Relaxed structures: P4mm PbTiO3(100) on I4/mmm Bi2O2Se(101)

3 cells of PbTiO3(100) on 2 of Bi2O2Se(101), with [010] along [010]; the film is strained by +3.5% and −0.3% in the plane and −0.5% along its normal. The learned potential PET-MAD placed the film on the substrate, for up to three pairs of terminations. DFT then relaxed up to 6 Å on each side of the interface, with the rest of the substrate held and the rest of the film rigid, and the same atoms of each slab alone.

The strained slab of P4mm PbTiO3(100) alone (45 O, 15 Pb and 15 Ti atoms), relaxed in r2SCAN+rVV10:
75
Lattice="3.8845 0 0 0 12.8263 0 0 0 30.72" pbc="T T F"
O 2.855 1.882 6.671
O 2.856 6.149 6.668
O 2.855 10.427 6.663
O 0.914 4.066 6.831
O 0.913 8.34 6.828
O 0.913 12.629 6.833
Ti 0.913 1.551 6.872
Ti 0.913 5.813 6.869
Ti 0.914 10.085 6.867
Pb 2.856 3.564 8.53
Pb 2.856 7.834 8.526
Pb 2.856 12.114 8.509
O 0.913 1.885 8.668
O 0.913 6.154 8.665
O 0.913 10.428 8.661
Ti 0.913 1.519 10.634
O 2.855 1.897 10.604
O 0.913 4.049 10.605
Ti 0.913 5.798 10.634
O 2.855 6.173 10.602
O 0.913 8.323 10.602
Ti 0.913 10.074 10.631
O 2.855 10.447 10.603
O 0.913 12.596 10.603
O 0.913 1.923 12.532
Pb 2.853 3.471 12.532
O 0.913 6.198 12.532
Pb 2.853 7.747 12.532
O 0.913 10.474 12.532
Pb 2.853 12.022 12.532
Ti 0.912 1.522 14.469
O 2.855 1.917 14.468
O 0.913 4.056 14.47
Ti 0.912 5.797 14.469
O 2.855 6.193 14.468
O 0.913 8.331 14.47
Ti 0.912 10.072 14.469
O 2.855 10.468 14.468
O 0.913 12.606 14.47
O 0.913 1.923 16.406
Pb 2.853 3.471 16.406
O 0.913 6.198 16.406
Pb 2.853 7.747 16.406
O 0.913 10.474 16.406
Pb 2.853 12.022 16.406
Ti 0.912 1.522 18.343
O 2.855 1.917 18.342
O 0.913 4.056 18.344
Ti 0.912 5.797 18.343
O 2.855 6.193 18.342
O 0.913 8.331 18.344
Ti 0.912 10.072 18.343
O 2.855 10.468 18.342
O 0.913 12.606 18.344
Pb 2.858 3.471 20.242
Pb 2.858 7.747 20.242
Pb 2.858 12.022 20.242
O 0.912 1.929 20.26
O 0.912 6.204 20.26
O 0.912 10.479 20.26
Ti 0.915 1.517 22.243
O 2.854 1.943 22.206
O 0.912 4.027 22.246
Ti 0.915 5.793 22.243
O 2.854 6.218 22.206
O 0.912 8.303 22.246
Ti 0.915 10.068 22.243
O 2.854 10.493 22.206
O 0.912 12.578 22.246
O 0.912 1.946 24.073
Pb 2.857 3.314 24.068
O 0.912 6.221 24.073
Pb 2.857 7.589 24.068
O 0.912 10.497 24.073
Pb 2.857 11.865 24.068

The interface (24 Bi, 69 O, 15 Pb, 12 Se and 15 Ti atoms), relaxed in r2SCAN+rVV10:
135
Lattice="3.8845 0 0 0 12.8263 0 0 0 53.76" pbc="T T F"
Bi 3.869 1.358 6.734
Bi 1.927 7.771 6.734
O 1.941 2.593 6.911
O 3.883 9.007 6.911
Se 0.006 5.836 7.834
Se 1.948 12.25 7.834
O 3.884 2.232 8.714
O 1.942 8.645 8.714
Bi 1.94 3.426 8.923
Bi 3.882 9.839 8.923
Bi 3.884 0.46 10.309
Bi 1.941 6.873 10.309
O 1.942 1.754 10.594
O 0 8.167 10.594
Se 0 4.706 11.514
Se 1.942 11.119 11.514
O 0 1.205 12.44
O 1.942 7.618 12.44
Bi 1.942 2.407 12.822
Bi 0 8.82 12.822
Bi 1.942 5.828 13.909
Bi 0 12.241 13.909
O 1.942 0.617 14.291
O 0 7.03 14.291
Se 0 3.529 15.216
Se 1.942 9.942 15.216
O 0 0.029 16.142
O 1.942 6.442 16.142
Bi 1.942 1.231 16.524
Bi 0 7.644 16.524
Bi 1.942 4.652 17.611
Bi 0 11.065 17.611
O 0 5.854 17.993
O 1.942 12.267 17.993
Se 0 2.353 18.919
Se 1.942 8.766 18.919
O 1.942 5.265 19.844
O 0 11.678 19.844
Bi 1.942 0.054 20.226
Bi 0 6.467 20.226
Bi 1.942 3.475 21.313
Bi 0 9.888 21.313
O 0 4.677 21.695
O 1.942 11.09 21.695
Se 3.875 1.135 22.603
Se 1.925 7.636 22.615
O 3.863 10.541 23.528
O 1.964 4.092 23.553
Bi 1.947 11.853 23.839
Bi 0.02 5.256 23.895
Bi 3.872 8.788 24.952
Bi 2.013 2.408 25.346
O 1.897 9.939 25.331
O 0.053 3.624 25.47
Se 2.022 6.575 26.307
Se 3.824 12.793 26.358
O 3.808 9.427 27.229
O 1.902 3.11 27.386
Bi 1.845 10.635 27.378
Bi 0.566 4.781 27.613
Pb 3.706 7.912 29.241
Pb 2.957 2.747 29.487
O 1.77 4.794 29.542
O 1.788 9.231 29.488
O 1.787 0.612 29.726
Pb 3.705 12.012 29.77
Ti 1.698 5.311 31.385
O 1.721 7.081 31.389
O 3.698 9.151 31.389
Ti 1.747 9.489 31.447
O 1.745 2.7 31.54
O 3.664 4.95 31.528
O 1.743 11.277 31.457
O 3.67 0.548 31.599
Ti 1.678 0.933 31.638
Pb 3.682 7.506 33.341
Pb 3.665 3.408 33.368
O 1.734 4.908 33.416
O 1.75 9.139 33.394
O 1.743 0.474 33.48
Pb 3.663 11.734 33.537
O 3.681 0.563 35.356
Ti 1.738 0.958 35.357
O 1.739 2.7 35.358
O 3.681 4.838 35.356
Ti 1.738 5.234 35.357
O 1.739 6.975 35.358
O 3.681 9.113 35.356
Ti 1.738 9.509 35.357
O 1.739 11.251 35.358
O 1.739 0.557 37.294
Pb 3.679 3.284 37.294
O 1.739 4.833 37.294
Pb 3.679 7.559 37.294
O 1.739 9.108 37.294
Pb 3.679 11.835 37.294
O 3.681 0.563 39.23
Ti 1.738 0.958 39.23
O 1.739 2.7 39.232
O 3.681 4.838 39.23
Ti 1.738 5.234 39.23
O 1.739 6.975 39.232
O 3.681 9.113 39.23
Ti 1.738 9.509 39.23
O 1.739 11.251 39.232
O 1.739 0.557 41.168
Pb 3.679 3.284 41.168
O 1.739 4.833 41.168
Pb 3.679 7.559 41.168
O 1.739 9.108 41.168
Pb 3.679 11.835 41.168
O 3.683 0.579 43.09
Ti 1.731 0.958 43.068
O 1.738 2.704 43.089
O 3.683 4.854 43.09
Ti 1.731 5.233 43.068
O 1.738 6.98 43.089
O 3.683 9.129 43.09
Ti 1.731 9.509 43.068
O 1.738 11.255 43.089
O 1.741 0.601 45.033
O 1.741 4.877 45.033
O 1.741 9.152 45.033
Pb 3.677 3.196 45.184
Pb 3.677 7.472 45.184
Pb 3.677 11.747 45.184
Ti 1.735 0.952 46.829
Ti 1.735 5.228 46.829
Ti 1.735 9.503 46.829
O 1.738 2.702 46.872
O 1.738 6.977 46.872
O 1.738 11.253 46.872
O 3.683 0.627 47.042
O 3.683 4.902 47.042
O 3.683 9.178 47.042

The strained slab of P4mm PbTiO3(100) alone (45 O, 15 Pb and 15 Ti atoms), relaxed in r2SCAN+rVV10:
75
Lattice="3.8845 0 0 0 12.8263 0 0 0 30.72" pbc="T T F"
O 1.752 0.545 6.654
Pb 3.684 3.442 6.668
O 1.749 4.82 6.654
Pb 3.693 7.718 6.668
O 1.75 9.096 6.654
Pb 3.695 11.993 6.667
O 3.694 0.545 8.527
Ti 1.751 0.965 8.484
O 1.754 2.736 8.475
O 3.692 4.821 8.527
Ti 1.748 5.24 8.484
O 1.749 7.011 8.475
O 3.693 9.097 8.527
Ti 1.75 9.515 8.484
O 1.751 11.287 8.475
O 1.751 0.556 10.463
Pb 3.691 3.283 10.486
O 1.751 4.832 10.463
Pb 3.693 7.558 10.486
O 1.751 9.107 10.463
Pb 3.693 11.834 10.486
O 3.693 0.563 12.383
Ti 1.75 0.958 12.383
O 1.751 2.7 12.385
O 3.693 4.838 12.383
Ti 1.75 5.234 12.383
O 1.751 6.975 12.385
O 3.693 9.114 12.383
Ti 1.75 9.509 12.383
O 1.751 11.251 12.385
O 1.751 0.557 14.321
Pb 3.691 3.284 14.321
O 1.751 4.833 14.321
Pb 3.691 7.56 14.321
O 1.751 9.108 14.321
Pb 3.691 11.835 14.321
O 3.693 0.563 16.257
Ti 1.75 0.958 16.257
O 1.751 2.7 16.259
O 3.693 4.838 16.257
Ti 1.75 5.234 16.257
O 1.751 6.975 16.259
O 3.693 9.114 16.257
Ti 1.75 9.509 16.257
O 1.751 11.251 16.259
O 1.751 0.557 18.195
Pb 3.691 3.284 18.195
O 1.751 4.833 18.195
Pb 3.691 7.56 18.195
O 1.751 9.108 18.195
Pb 3.691 11.835 18.195
O 3.695 0.579 20.116
Ti 1.743 0.958 20.095
O 1.75 2.705 20.116
O 3.695 4.854 20.116
Ti 1.743 5.233 20.095
O 1.75 6.98 20.116
O 3.695 9.13 20.116
Ti 1.743 9.509 20.095
O 1.75 11.255 20.116
O 1.753 0.601 22.06
O 1.753 4.877 22.06
O 1.753 9.152 22.06
Pb 3.689 3.196 22.211
Pb 3.689 7.472 22.211
Pb 3.689 11.747 22.211
Ti 1.747 0.952 23.855
O 1.751 2.702 23.899
Ti 1.747 5.228 23.855
O 1.751 6.977 23.899
Ti 1.747 9.503 23.855
O 1.751 11.253 23.899
O 3.695 0.627 24.068
O 3.695 4.902 24.068
O 3.695 9.178 24.068
